Relaxed surfaces of NbTi3N4 (Cmmm)

Miller indices refer to the conventional cell with roughly a = 6.0 Å, b = 8.6 Å, c = 3.0 Å. A slab's termination, or an adsorbate's site, needn't be the most stable one. Unless it was free, the lattice is the bulk crystal's, which may come from another functional.

A (010) slab (8 N, 2 Nb and 6 Ti atoms), relaxed in r2SCAN with the first 8 atoms held:
16
Lattice="3.0221 0 0 0 6.0677 0 0 0 21.2353" pbc="T T F"
N 0 0 6.07
N 0 3.034 6.191
Ti 1.511 1.49 6.301
Ti 1.511 4.577 6.301
Nb 0 0 8.316
N 1.511 1.575 8.316
Ti 0 3.034 8.316
N 1.511 4.493 8.316
N 0 3.034 10.408
N 0 0 10.522
Ti 1.511 1.55 10.487
Ti 1.511 4.518 10.487
Ti 0 0 12.491
Nb 0 3.034 12.475
N 1.511 1.464 12.68
N 1.511 4.603 12.68

A (010) slab (8 N, 2 Nb and 6 Ti atoms), relaxed in r2SCAN with the first 8 atoms held:
16
Lattice="3.0221 0 0 0 6.0677 0 0 0 21.2353" pbc="T T F"
N 1.511 1.467 6.073
N 1.511 4.601 6.073
Ti 0 0 6.262
Nb 0 3.034 6.271
N 0 0 8.243
Ti 1.511 1.517 8.28
N 0 3.034 8.316
Ti 1.511 4.551 8.28
N 1.511 1.582 10.429
Ti 0 3.034 10.391
N 1.511 4.486 10.429
Nb 0 0 10.493
Ti 1.511 1.485 12.449
Ti 1.511 4.583 12.449
N 0 3.034 12.539
N 0 0 12.719

A (010) slab with H added as an adsorbate (1 H, 16 N, 4 Nb and 12 Ti atoms), relaxed in r2SCAN with the first 16 atoms held:
33
Lattice="6.0443 0 0 0 6.0677 0 0 0 21.2353" pbc="T T F"
N 0 0 6.07
N 3.022 0 6.07
N 0 3.034 6.191
N 3.022 3.034 6.191
Ti 1.511 1.49 6.301
Ti 4.533 1.49 6.301
Ti 1.511 4.577 6.301
Ti 4.533 4.577 6.301
Nb 0 0 8.316
Nb 3.022 0 8.316
N 1.511 1.575 8.316
N 4.533 1.575 8.316
Ti 0 3.034 8.316
Ti 3.022 3.034 8.316
N 1.511 4.493 8.316
N 4.533 4.493 8.316
N 0 3.034 10.431
N 3.022 3.034 10.4
N 0 0 10.523
N 3.022 0 10.528
Ti 1.54 1.573 10.493
Ti 4.504 1.573 10.493
Ti 1.54 4.494 10.493
Ti 4.504 4.494 10.493
Ti 0 0 12.475
Ti 3.022 0 12.511
Nb 0 3.034 12.504
N 1.503 1.459 12.651
N 4.542 1.459 12.651
Nb 3.022 3.034 12.669
N 1.503 4.609 12.651
N 4.542 4.609 12.651
H 3.022 3.034 14.485

A (010) slab with H added as an adsorbate (1 H, 16 N, 4 Nb and 12 Ti atoms), relaxed in r2SCAN with the first 16 atoms held:
33
Lattice="6.0443 0 0 0 6.0677 0 0 0 21.2353" pbc="T T F"
N 1.511 1.467 6.073
N 4.533 1.467 6.073
N 1.511 4.601 6.073
N 4.533 4.601 6.073
Ti 0 0 6.262
Ti 3.022 0 6.262
Nb 0 3.034 6.271
Nb 3.022 3.034 6.271
N 0 0 8.243
N 3.022 0 8.243
Ti 1.511 1.517 8.28
Ti 4.533 1.517 8.28
N 0 3.034 8.316
N 3.022 3.034 8.316
Ti 1.511 4.551 8.28
Ti 4.533 4.551 8.28
N 1.511 1.609 10.428
Ti 0.033 3.062 10.411
Ti 2.989 3.062 10.411
N 1.511 4.458 10.43
N 4.533 1.55 10.452
N 4.533 4.512 10.453
Nb 0.084 6.049 10.465
Nb 2.938 6.049 10.465
Ti 4.533 1.513 12.44
Ti 1.511 1.476 12.464
N 3.045 3.016 12.529
N 6.021 3.016 12.529
Ti 4.533 4.565 12.469
Ti 1.511 4.552 12.678
N 3.037 6.066 12.66
N 6.029 6.066 12.66
H 1.511 4.43 14.407

A (010) slab with S added as an adsorbate (16 N, 4 Nb, 1 S and 12 Ti atoms), relaxed in r2SCAN with the first 16 atoms held:
33
Lattice="6.0443 0 0 0 6.0677 0 0 0 21.2353" pbc="T T F"
N 0 0 6.07
N 3.022 0 6.07
N 0 3.034 6.191
N 3.022 3.034 6.191
Ti 1.511 1.49 6.301
Ti 4.533 1.49 6.301
Ti 1.511 4.577 6.301
Ti 4.533 4.577 6.301
Nb 0 0 8.316
Nb 3.022 0 8.316
N 1.511 1.575 8.316
N 4.533 1.575 8.316
Ti 0 3.034 8.316
Ti 3.022 3.034 8.316
N 1.511 4.493 8.316
N 4.533 4.493 8.316
N 0.001 3.034 10.414
N 0 0.001 10.533
N 3.022 0 10.513
Ti 1.525 1.57 10.47
Ti 4.521 1.571 10.472
N 3.022 3.034 10.468
Ti 1.524 4.498 10.469
Ti 4.521 4.497 10.471
Ti 0 0.001 12.464
Nb 6.042 3.035 12.494
Ti 3.024 6.066 12.485
N 1.528 1.48 12.604
N 4.515 1.48 12.607
N 1.527 4.59 12.604
N 4.517 4.59 12.607
Nb 3.021 3.037 13.089
S 3.018 3.036 15.262

A (010) slab with S added as an adsorbate (16 N, 4 Nb, 1 S and 12 Ti atoms), relaxed in r2SCAN with the first 16 atoms held:
33
Lattice="6.0443 0 0 0 6.0677 0 0 0 21.2353" pbc="T T F"
N 0 0 6.07
N 3.022 0 6.07
N 0 3.034 6.191
N 3.022 3.034 6.191
Ti 1.511 1.49 6.301
Ti 4.533 1.49 6.301
Ti 1.511 4.577 6.301
Ti 4.533 4.577 6.301
Nb 0 0 8.316
Nb 3.022 0 8.316
N 1.511 1.575 8.316
N 4.533 1.575 8.316
Ti 0 3.034 8.316
Ti 3.022 3.034 8.316
N 1.511 4.493 8.316
N 4.533 4.493 8.316
Ti 4.533 1.555 10.426
Ti 4.533 4.513 10.426
N 0.019 0 10.501
N 3.004 0 10.501
Ti 1.511 1.577 10.467
N 3.026 3.034 10.514
N 6.041 3.034 10.514
Ti 1.511 4.49 10.467
Ti 0.003 0 12.454
Ti 3.019 0 12.454
N 4.533 1.397 12.451
N 4.533 4.67 12.451
N 1.511 1.488 12.687
Nb 3.057 3.034 12.749
Nb 6.01 3.034 12.749
N 1.511 4.579 12.687
S 4.533 3.034 14.736

A (010) slab (16 N, 4 Nb and 12 Ti atoms), relaxed in r2SCAN with the first 16 atoms held:
32
Lattice="6.0443 0 0 0 6.0677 0 0 0 21.2353" pbc="T T F"
N 0 0 6.07
N 3.022 0 6.07
N 0 3.034 6.191
N 3.022 3.034 6.191
Ti 1.511 1.49 6.301
Ti 4.533 1.49 6.301
Ti 1.511 4.577 6.301
Ti 4.533 4.577 6.301
Nb 0 0 8.316
Nb 3.022 0 8.316
N 1.511 1.575 8.316
N 4.533 1.575 8.316
Ti 0 3.034 8.316
Ti 3.022 3.034 8.316
N 1.511 4.493 8.316
N 4.533 4.493 8.316
N 0.002 3.034 10.412
N 3.02 3.034 10.412
N 0.001 -0.001 10.524
N 3.02 0 10.524
Ti 1.51 1.548 10.487
Ti 4.533 1.548 10.488
Ti 1.51 4.519 10.487
Ti 4.533 4.519 10.488
Ti 6.043 -0.001 12.495
Nb 3.022 3.033 12.48
Nb 6.042 3.033 12.479
Ti 3.022 6.067 12.495
N 1.51 1.466 12.69
N 4.532 1.465 12.691
N 1.51 4.6 12.69
N 4.532 4.601 12.691

A (201) slab with H added as an adsorbate (1 H, 16 N, 4 Nb and 12 Ti atoms), relaxed in r2SCAN with the first 16 atoms held:
33
Lattice="6.0538 0 0 0.0043 6.0538 0 0 0 21.2848" pbc="T T F"
N 5.999 5.995 5.942
N 3.028 3.026 6.21
N 6.012 3.028 6.152
N 3.032 6.01 6.152
Nb 1.441 1.44 6.307
Ti 4.542 1.476 6.314
Ti 1.479 4.541 6.314
Ti 4.556 4.552 6.286
Nb 0.016 0.016 8.196
Ti 3.002 0.013 8.346
N 4.508 1.536 8.307
Ti 0.015 3.002 8.346
Ti 3.033 3.031 8.339
N 1.539 4.507 8.307
N 4.526 4.523 8.301
N 1.557 1.556 8.372
Ti 4.511 1.576 10.442
N 2.991 2.989 10.404
Ti 1.58 4.51 10.442
N 0.021 0.021 10.489
N 3.011 0.038 10.492
Ti 1.554 1.553 10.479
N 0.04 3.011 10.492
Nb 4.505 4.502 10.581
Ti 3.048 0.013 12.497
Ti 0.015 3.048 12.497
Ti 6.043 6.038 12.483
N 1.501 1.5 12.566
N 4.589 1.507 12.604
N 1.51 4.588 12.604
Nb 3.107 3.104 12.658
N 4.615 4.611 12.811
H 3.047 3.045 14.469

A (201) slab with H added as an adsorbate (1 H, 16 N, 4 Nb and 12 Ti atoms), relaxed in r2SCAN with the first 16 atoms held:
33
Lattice="6.0538 0 0 0.0043 6.0538 0 0 0 21.2848" pbc="T T F"
N 5.999 5.995 5.942
N 3.028 3.026 6.21
N 6.012 3.028 6.152
N 3.032 6.01 6.152
Nb 1.441 1.44 6.307
Ti 4.542 1.476 6.314
Ti 1.479 4.541 6.314
Ti 4.556 4.552 6.286
Nb 0.016 0.016 8.196
Ti 3.002 0.013 8.346
N 4.508 1.536 8.307
Ti 0.015 3.002 8.346
Ti 3.033 3.031 8.339
N 1.539 4.507 8.307
N 4.526 4.523 8.301
N 1.557 1.556 8.372
Ti 4.561 1.507 10.439
N 2.991 2.989 10.42
Ti 1.51 4.56 10.439
N 0.022 0.023 10.456
N 3.008 0.034 10.487
Ti 1.49 1.489 10.469
N 0.036 3.008 10.487
Nb 4.539 4.535 10.593
Ti 3.047 0.015 12.491
N 1.535 1.534 12.539
Ti 0.018 3.047 12.491
Nb 3.116 3.114 12.474
N 4.576 1.522 12.607
N 1.525 4.575 12.607
Ti 6.034 6.03 12.741
N 4.602 4.599 12.837
H 0.134 0.132 14.464

A (201) slab with S added as an adsorbate (16 N, 4 Nb, 1 S and 12 Ti atoms), relaxed in r2SCAN with the first 16 atoms held:
33
Lattice="6.0538 0 0 0.0043 6.0538 0 0 0 21.2848" pbc="T T F"
N 5.999 5.995 5.942
N 3.028 3.026 6.21
N 6.012 3.028 6.152
N 3.032 6.01 6.152
Nb 1.441 1.44 6.307
Ti 4.542 1.476 6.314
Ti 1.479 4.541 6.314
Ti 4.556 4.552 6.286
Nb 0.016 0.016 8.196
Ti 3.002 0.013 8.346
N 4.508 1.536 8.307
Ti 0.015 3.002 8.346
Ti 3.033 3.031 8.339
N 1.539 4.507 8.307
N 4.526 4.523 8.301
N 1.557 1.556 8.372
Ti 4.501 1.561 10.434
Ti 1.564 4.5 10.434
N 0.023 0.023 10.507
N 2.996 0.027 10.479
Ti 1.572 1.571 10.466
N 0.029 2.996 10.479
N 2.995 2.993 10.497
Nb 4.493 4.491 10.501
Ti 6.017 3.038 12.483
Ti 3.042 6.015 12.483
Ti 6.056 6.053 12.465
N 1.48 1.479 12.577
N 4.547 1.492 12.577
N 1.495 4.546 12.577
N 4.547 4.543 12.693
Nb 3.003 3.001 13.076
S 2.94 2.938 15.245

A (201) slab with S added as an adsorbate (16 N, 4 Nb, 1 S and 12 Ti atoms), relaxed in r2SCAN with the first 16 atoms held:
33
Lattice="6.0538 0 0 0.0043 6.0538 0 0 0 21.2848" pbc="T T F"
N 5.999 5.995 5.942
N 3.028 3.026 6.21
N 6.012 3.028 6.152
N 3.032 6.01 6.152
Nb 1.441 1.44 6.307
Ti 4.542 1.476 6.314
Ti 1.479 4.541 6.314
Ti 4.556 4.552 6.286
Nb 0.016 0.016 8.196
Ti 3.002 0.013 8.346
N 4.508 1.536 8.307
Ti 0.015 3.002 8.346
Ti 3.033 3.031 8.339
N 1.539 4.507 8.307
N 4.526 4.523 8.301
N 1.557 1.556 8.372
N 2.984 2.986 10.414
N 0.019 0.027 10.497
N 3.013 0.035 10.478
Ti 1.559 1.498 10.479
Ti 4.507 1.53 10.468
N 0.035 3.015 10.503
Ti 1.583 4.549 10.475
Nb 4.492 4.539 10.54
Ti 0.03 3.022 12.477
Nb 3.09 3.121 12.505
Ti 6.045 6.043 12.523
N 1.49 1.539 12.553
N 4.597 1.529 12.593
N 1.501 4.588 12.602
N 4.602 4.612 12.722
Ti 3.008 0.086 13.08
S 2.924 0.201 15.181

A (201) slab (16 N, 4 Nb and 12 Ti atoms), relaxed in r2SCAN with the first 16 atoms held:
32
Lattice="6.0538 0 0 0.0043 6.0538 0 0 0 21.2848" pbc="T T F"
N 5.999 5.995 5.942
N 3.028 3.026 6.21
N 6.012 3.028 6.152
N 3.032 6.01 6.152
Nb 1.441 1.44 6.307
Ti 4.542 1.476 6.314
Ti 1.479 4.541 6.314
Ti 4.556 4.552 6.286
Nb 0.016 0.016 8.196
Ti 3.002 0.013 8.346
N 4.508 1.536 8.307
Ti 0.015 3.002 8.346
Ti 3.033 3.031 8.339
N 1.539 4.507 8.307
N 4.526 4.523 8.301
N 1.557 1.556 8.372
Ti 1.517 1.516 10.448
Ti 4.531 1.547 10.443
N 2.99 2.988 10.414
Ti 1.55 4.53 10.443
N 0.021 0.022 10.485
N 3.009 0.038 10.48
N 0.04 3.009 10.48
Nb 4.529 4.527 10.592
Ti 3.068 0.003 12.476
Ti 0.006 3.067 12.476
Nb 3.103 3.1 12.483
Ti 6.051 6.047 12.501
N 1.519 1.517 12.582
N 4.589 1.516 12.64
N 1.519 4.588 12.639
N 4.604 4.601 12.845
